Relaxed surfaces of PbSeN2Ca6 (Fm-3m)

Miller indices refer to the conventional cell with roughly a = 9.7 Å. A slab's termination, or an adsorbate's site, needn't be the most stable one. Unless it was free, the lattice is the bulk crystal's, which may come from another functional.

A (100) slab (18 Ca, 6 N, 3 Pb and 3 Se atoms), relaxed in r2SCAN with the first 10 atoms held:
30
Lattice="6.8264 0 0 0 6.8264 0 0 0 27.0876" pbc="T T F"
N 3.413 0 12.337
Ca 1.707 1.707 12.337
Ca 5.12 1.707 12.337
N 0 3.413 12.337
Ca 1.707 5.12 12.337
Ca 5.12 5.12 12.337
Se 0 0 14.751
Ca 3.413 0 14.751
Ca 0 3.413 14.751
Pb 3.413 3.413 14.751
Ca 1.717 1.717 7.493
Ca 5.109 1.717 7.493
Ca 1.717 5.109 7.493
Ca 5.109 5.109 7.493
N 3.413 0 7.581
N 0 3.413 7.581
Pb 0 0 9.832
Se 3.413 3.413 9.814
Ca 3.413 0 9.92
Ca 0 3.413 9.92
N 3.413 0 17.19
Ca 1.725 1.725 17.203
Ca 5.102 1.725 17.203
N 0 3.413 17.19
Ca 1.725 5.102 17.203
Ca 5.102 5.102 17.203
Se 3.413 3.413 19.123
Pb 0 0 19.53
Ca 3.413 0 19.565
Ca 0 3.413 19.565

A (110) slab (18 Ca, 6 N, 3 Pb and 3 Se atoms), relaxed in r2SCAN:
30
Lattice="6.8264 0 0 0 9.6541 0 0 0 25.2597" pbc="T T F"
Ca 5.483 2.507 7.992
Ca 1.343 7.147 7.992
Ca 3.413 0 9.039
Pb 0 0 9.197
N 3.667 2.463 9.261
Se 0 4.827 9.331
N 3.16 7.191 9.261
Ca 3.413 4.827 9.386
Ca 1.543 2.454 10.597
Ca 5.284 7.2 10.597
Ca 4.932 2.295 11.227
Ca 1.895 7.359 11.227
Ca 0 0 12.63
Se 3.413 0 12.63
N 0 2.396 12.63
Ca 0 4.827 12.63
Pb 3.413 4.827 12.63
N 0 7.259 12.63
Ca 1.895 2.295 14.033
Ca 4.932 7.359 14.033
Ca 5.284 2.454 14.663
Ca 1.543 7.2 14.663
Se 0 4.827 15.929
Ca 3.413 4.827 15.873
N 3.16 2.463 15.998
N 3.667 7.191 15.998
Pb 0 0 16.062
Ca 3.413 0 16.221
Ca 1.343 2.507 17.267
Ca 5.483 7.147 17.267

A (211) slab (36 Ca, 12 N, 6 Pb and 6 Se atoms), relaxed in r2SCAN with the first 24 atoms held:
60
Lattice="6.8264 0 0 0 16.7213 0 0 0 26.8438" pbc="T T F"
Ca 1.707 0 11.451
Ca 5.12 0 11.451
Ca 1.707 8.361 11.451
Ca 5.12 8.361 11.451
N 3.413 1.393 12.437
Ca 0 5.574 12.437
Pb 3.413 5.574 12.437
N 3.413 9.754 12.437
Ca 0 13.934 12.437
Se 3.413 13.934 12.437
Ca 1.707 2.787 13.422
Ca 5.12 2.787 13.422
Ca 1.707 11.148 13.422
Ca 5.12 11.148 13.422
Pb 0 0 14.407
Ca 3.413 0 14.407
N 0 4.18 14.407
Se 0 8.361 14.407
Ca 3.413 8.361 14.407
N 0 12.541 14.407
Ca 1.707 5.574 15.392
Ca 5.12 5.574 15.392
Ca 1.707 13.934 15.392
Ca 5.12 13.934 15.392
Ca 3.378 2.841 7.097
Ca 4.436 11.116 7.642
Pb 3.399 0.032 8.413
Ca 6.825 0.353 8.662
N 3.332 4.279 8.656
Se 3.384 8.519 8.743
Ca 0.355 8.563 8.652
N 3.46 12.586 8.738
Ca 1.662 13.894 9.045
Ca 4.742 5.883 9.349
Ca 4.999 14.05 9.45
Ca 1.5 5.188 9.568
N 6.812 6.984 10.218
N 6.82 15.439 10.325
Ca 3.611 2.767 10.429
Pb 6.72 11.199 10.385
Ca 3.256 11.213 10.523
Se 6.807 2.738 10.767
Se 3.394 2.835 16.077
Ca 6.669 11.082 16.321
Ca 0.198 2.807 16.414
N 3.407 6.856 16.519
Pb 3.306 11.097 16.458
N 3.398 15.311 16.626
Ca 4.913 0.386 17.276
Ca 1.586 8.245 17.393
Ca 1.329 16.412 17.494
Ca 5.075 8.401 17.799
N 0.047 9.709 18.106
Se 6.797 13.777 18.101
N 6.745 1.295 18.188
Ca 3.412 5.221 18.182
Ca 3.768 13.732 18.192
Pb 6.813 5.542 18.431
Ca 1.023 11.179 19.202
Ca 6.791 2.732 19.746

A (221) slab (42 Ca, 14 N, 7 Pb and 7 Se atoms), relaxed in r2SCAN with the first 24 atoms held:
70
Lattice="6.8264 0 0 0 20.4793 0 0 0 26.2831" pbc="T T F"
Ca 0 5.689 11.533
Pb 3.413 5.689 11.533
Se 0 15.928 11.533
Ca 3.413 15.928 11.533
N 0 3.413 12.337
Ca 1.707 8.533 12.337
Ca 5.12 8.533 12.337
N 3.413 13.653 12.337
Ca 1.707 18.773 12.337
Ca 5.12 18.773 12.337
Ca 0 1.138 13.142
Se 3.413 1.138 13.142
Pb 0 11.377 13.142
Ca 3.413 11.377 13.142
Ca 1.707 3.982 13.946
Ca 5.12 3.982 13.946
N 3.413 9.102 13.946
Ca 1.707 14.222 13.946
Ca 5.12 14.222 13.946
N 0 19.342 13.946
Se 0 6.826 14.751
Ca 3.413 6.826 14.751
Ca 0 17.066 14.751
Pb 3.413 17.066 14.751
Ca 0.303 14.009 7.74
Ca 1.352 1.829 7.89
Ca 4.66 11.706 7.971
Ca 3.884 4.296 8.187
Pb 3.504 14.819 8.234
Se 6.816 4.326 8.659
Ca 1.339 6.996 8.864
N 3.192 2.264 9.104
N 6.55 12.357 9.067
N 3.334 6.161 9.213
Ca 4.862 7.745 9.183
Ca 5.149 17.449 9.233
Ca 1.814 17.524 9.159
Ca 3.506 0.057 9.788
Ca 0.303 10.25 9.867
Pb 0.032 20.256 9.88
Se 3.392 10.252 10.242
Ca 5.239 2.734 10.647
N 6.793 7.937 10.621
Ca 1.835 13.047 10.656
N 3.449 18.14 10.677
Ca 1.798 2.949 10.814
Ca 5.257 13.198 10.807
Ca 5.257 9.557 15.476
Ca 1.798 19.806 15.469
N 3.449 4.614 15.606
Ca 1.835 9.708 15.627
Ca 5.239 20.021 15.636
N 6.793 14.818 15.662
Se 3.392 12.503 16.041
Pb 0.032 2.499 16.403
Ca 0.303 12.505 16.416
Ca 3.506 2.219 16.496
Ca 1.814 5.23 17.124
Ca 5.149 5.306 17.05
Ca 4.862 15.01 17.1
N 3.334 16.594 17.07
N 3.192 0.011 17.179
N 6.55 10.398 17.216
Ca 1.339 15.759 17.419
Se 6.816 18.429 17.624
Pb 3.504 7.936 18.049
Ca 3.884 18.459 18.096
Ca 4.66 11.048 18.312
Ca 1.352 0.447 18.393
Ca 0.303 8.746 18.543
